Relaxed crystal structures

Th2TeSe (P4/mmm), relaxed in r2SCAN:
{"group": "P4/mmm", "cell": {"a": 3.764, "c": 7.543}, "sites": [["Th", "2h", 0.5, 0.5, 0.2577], ["Te", "1a", 0, 0, 0], ["Se", "1b", 0, 0, 0.5]]}

LaP (P63/mmc), relaxed in r2SCAN:
{"group": "P6_3/mmc", "cell": {"a": 4.226, "c": 7.42}, "sites": [["La", "2a", 0, 0, 0], ["P", "2c", "1/3", "2/3", 0.25]]}

ThSbSe (Immm), relaxed in r2SCAN:
{"group": "Immm", "cell": {"a": 4.307, "b": 5.848, "c": 14.057}, "sites": [["Th", "4i", 0, 0, 0.1443], ["Se", "4j", 0.5, 0, 0.2884], ["Sb", "4h", 0, 0.2417, 0.5]]}

ThSbS (Immm), relaxed in r2SCAN:
{"group": "Immm", "cell": {"a": 4.273, "b": 5.744, "c": 13.637}, "sites": [["Th", "4i", 0, 0, 0.1502], ["S", "4j", 0.5, 0, 0.2852], ["Sb", "4h", 0, 0.2416, 0.5]]}
